Relaxed structures: LaScNi2Sn2

Hydrostatic pressure was applied to LaScNi2Sn2. The atoms and the lattice relaxed at each pressure.

LaScNi2Sn2 (P-3m1), relaxed in rev-vdW-DF2 (VASP):
{"group": "P-3m1", "cell": {"a": 4.446, "c": 7.266}, "sites": [["La", "1a", 0, 0, 0], ["Ni", "2d", "1/3", "2/3", 0.3292], ["Sc", "1b", 0, 0, 0.5], ["Sn", "2d", "1/3", "2/3", 0.7132]]}

LaScNi2Sn2 (P-3m1), relaxed in r2SCAN+SOC (our DFT code):
{"group": "P-3m1", "cell": {"a": 4.444, "c": 7.342}, "sites": [["La", "1a", 0, 0, 0], ["Ni", "2d", "1/3", "2/3", 0.3323], ["Sc", "1b", 0, 0, 0.5], ["Sn", "2d", "1/3", "2/3", 0.7102]]}

LaScNi2Sn2 (P-3m1), relaxed in LDA (CP2K):
{"group": "P-3m1", "cell": {"a": 4.352, "c": 7.227}, "sites": [["La", "1a", 0, 0, 0], ["Ni", "2d", "1/3", "2/3", 0.3377], ["Sc", "1b", 0, 0, 0.5], ["Sn", "2d", "1/3", "2/3", 0.7134]]}

LaScNi2Sn2 (P-3m1), at 1 GPa, relaxed in r2SCAN (our DFT code):
{"group": "P-3m1", "cell": {"a": 4.432, "c": 7.306}, "sites": [["La", "1a", 0, 0, 0], ["Ni", "2d", "1/3", "2/3", 0.3315], ["Sc", "1b", 0, 0, 0.5], ["Sn", "2d", "1/3", "2/3", 0.7106]]}

LaScNi2Sn2 (P-3m1), at 1 GPa, relaxed in PBEsol (our DFT code):
{"group": "P-3m1", "cell": {"a": 4.403, "c": 7.18}, "sites": [["La", "1a", 0, 0, 0], ["Ni", "2d", "1/3", "2/3", 0.3284], ["Sc", "1b", 0, 0, 0.5], ["Sn", "2d", "1/3", "2/3", 0.7122]]}

LaScNi2Sn2 (P-3m1), at 1 GPa, relaxed in rev-vdW-DF2 (VASP):
{"group": "P-3m1", "cell": {"a": 4.434, "c": 7.227}, "sites": [["La", "1a", 0, 0, 0], ["Ni", "2d", "1/3", "2/3", 0.3282], ["Sc", "1b", 0, 0, 0.5], ["Sn", "2d", "1/3", "2/3", 0.7135]]}

LaScNi2Sn2 (P-3m1), at 1 GPa, relaxed in r2SCAN+SOC (our DFT code):
{"group": "P-3m1", "cell": {"a": 4.431, "c": 7.303}, "sites": [["La", "1a", 0, 0, 0], ["Ni", "2d", "1/3", "2/3", 0.3314], ["Sc", "1b", 0, 0, 0.5], ["Sn", "2d", "1/3", "2/3", 0.7106]]}

LaScNi2Sn2 (P-3m1), at 1 GPa, relaxed in OFR2 (VASP):
{"group": "P-3m1", "cell": {"a": 4.407, "c": 7.224}, "sites": [["La", "1a", 0, 0, 0], ["Ni", "2d", "1/3", "2/3", 0.3287], ["Sc", "1b", 0, 0, 0.5], ["Sn", "2d", "1/3", "2/3", 0.7121]]}

LaScNi2Sn2 (P-3m1), at 1 GPa, relaxed in HISS (our DFT code):
{"group": "P-3m1", "cell": {"a": 4.421, "c": 7.277}, "sites": [["La", "1a", 0, 0, 0], ["Ni", "2d", "1/3", "2/3", 0.3312], ["Sc", "1b", 0, 0, 0.5], ["Sn", "2d", "1/3", "2/3", 0.7073]]}

LaScNi2Sn2 (P-3m1), at 1 GPa, relaxed in HSE06 (our DFT code):
{"group": "P-3m1", "cell": {"a": 4.432, "c": 7.285}, "sites": [["La", "1a", 0, 0, 0], ["Ni", "2d", "1/3", "2/3", 0.3302], ["Sc", "1b", 0, 0, 0.5], ["Sn", "2d", "1/3", "2/3", 0.7088]]}

LaScNi2Sn2 (P-3m1), at 2 GPa, relaxed in r2SCAN (our DFT code):
{"group": "P-3m1", "cell": {"a": 4.42, "c": 7.269}, "sites": [["La", "1a", 0, 0, 0], ["Ni", "2d", "1/3", "2/3", 0.3306], ["Sc", "1b", 0, 0, 0.5], ["Sn", "2d", "1/3", "2/3", 0.7109]]}

LaScNi2Sn2 (P-3m1), at 2 GPa, relaxed in PBEsol (our DFT code):
{"group": "P-3m1", "cell": {"a": 4.392, "c": 7.144}, "sites": [["La", "1a", 0, 0, 0], ["Ni", "2d", "1/3", "2/3", 0.3276], ["Sc", "1b", 0, 0, 0.5], ["Sn", "2d", "1/3", "2/3", 0.7126]]}

LaScNi2Sn2 (P-3m1), at 2 GPa, relaxed in rev-vdW-DF2 (VASP):
{"group": "P-3m1", "cell": {"a": 4.422, "c": 7.19}, "sites": [["La", "1a", 0, 0, 0], ["Ni", "2d", "1/3", "2/3", 0.3274], ["Sc", "1b", 0, 0, 0.5], ["Sn", "2d", "1/3", "2/3", 0.7138]]}

LaScNi2Sn2 (P-3m1), at 2 GPa, relaxed in r2SCAN+SOC (our DFT code):
{"group": "P-3m1", "cell": {"a": 4.42, "c": 7.266}, "sites": [["La", "1a", 0, 0, 0], ["Ni", "2d", "1/3", "2/3", 0.3305], ["Sc", "1b", 0, 0, 0.5], ["Sn", "2d", "1/3", "2/3", 0.7109]]}

LaScNi2Sn2 (P-3m1), at 2 GPa, relaxed in OFR2 (VASP):
{"group": "P-3m1", "cell": {"a": 4.396, "c": 7.185}, "sites": [["La", "1a", 0, 0, 0], ["Ni", "2d", "1/3", "2/3", 0.3278], ["Sc", "1b", 0, 0, 0.5], ["Sn", "2d", "1/3", "2/3", 0.7125]]}

LaScNi2Sn2 (P-3m1), at 2 GPa, relaxed in HISS (our DFT code):
{"group": "P-3m1", "cell": {"a": 4.409, "c": 7.243}, "sites": [["La", "1a", 0, 0, 0], ["Ni", "2d", "1/3", "2/3", 0.3304], ["Sc", "1b", 0, 0, 0.5], ["Sn", "2d", "1/3", "2/3", 0.7077]]}

LaScNi2Sn2 (P-3m1), at 2 GPa, relaxed in HSE06 (our DFT code):
{"group": "P-3m1", "cell": {"a": 4.42, "c": 7.249}, "sites": [["La", "1a", 0, 0, 0], ["Ni", "2d", "1/3", "2/3", 0.3294], ["Sc", "1b", 0, 0, 0.5], ["Sn", "2d", "1/3", "2/3", 0.7092]]}

LaScNi2Sn2 (P-3m1), at 3 GPa, relaxed in r2SCAN (our DFT code):
{"group": "P-3m1", "cell": {"a": 4.409, "c": 7.234}, "sites": [["La", "1a", 0, 0, 0], ["Ni", "2d", "1/3", "2/3", 0.3297], ["Sc", "1b", 0, 0, 0.5], ["Sn", "2d", "1/3", "2/3", 0.7112]]}

LaScNi2Sn2 (P-3m1), at 3 GPa, relaxed in PBEsol (our DFT code):
{"group": "P-3m1", "cell": {"a": 4.381, "c": 7.109}, "sites": [["La", "1a", 0, 0, 0], ["Ni", "2d", "1/3", "2/3", 0.3267], ["Sc", "1b", 0, 0, 0.5], ["Sn", "2d", "1/3", "2/3", 0.713]]}

LaScNi2Sn2 (P-3m1), at 3 GPa, relaxed in rev-vdW-DF2 (VASP):
{"group": "P-3m1", "cell": {"a": 4.411, "c": 7.154}, "sites": [["La", "1a", 0, 0, 0], ["Ni", "2d", "1/3", "2/3", 0.3266], ["Sc", "1b", 0, 0, 0.5], ["Sn", "2d", "1/3", "2/3", 0.7141]]}

LaScNi2Sn2 (P-3m1), at 3 GPa, relaxed in r2SCAN+SOC (our DFT code):
{"group": "P-3m1", "cell": {"a": 4.409, "c": 7.231}, "sites": [["La", "1a", 0, 0, 0], ["Ni", "2d", "1/3", "2/3", 0.3296], ["Sc", "1b", 0, 0, 0.5], ["Sn", "2d", "1/3", "2/3", 0.7112]]}

LaScNi2Sn2 (P-3m1), at 3 GPa, relaxed in OFR2 (VASP):
{"group": "P-3m1", "cell": {"a": 4.385, "c": 7.153}, "sites": [["La", "1a", 0, 0, 0], ["Ni", "2d", "1/3", "2/3", 0.327], ["Sc", "1b", 0, 0, 0.5], ["Sn", "2d", "1/3", "2/3", 0.7128]]}

LaScNi2Sn2 (P-3m1), at 3 GPa, relaxed in HISS (our DFT code):
{"group": "P-3m1", "cell": {"a": 4.399, "c": 7.21}, "sites": [["La", "1a", 0, 0, 0], ["Ni", "2d", "1/3", "2/3", 0.3293], ["Sc", "1b", 0, 0, 0.5], ["Sn", "2d", "1/3", "2/3", 0.708]]}

LaScNi2Sn2 (P-3m1), at 3 GPa, relaxed in HSE06 (our DFT code):
{"group": "P-3m1", "cell": {"a": 4.409, "c": 7.214}, "sites": [["La", "1a", 0, 0, 0], ["Ni", "2d", "1/3", "2/3", 0.3286], ["Sc", "1b", 0, 0, 0.5], ["Sn", "2d", "1/3", "2/3", 0.7095]]}

LaScNi2Sn2 (P-3m1), at 3 GPa, relaxed in LDA (CP2K):
{"group": "P-3m1", "cell": {"a": 4.321, "c": 7.127}, "sites": [["La", "1a", 0, 0, 0], ["Ni", "2d", "1/3", "2/3", 0.3351], ["Sc", "1b", 0, 0, 0.5], ["Sn", "2d", "1/3", "2/3", 0.7144]]}
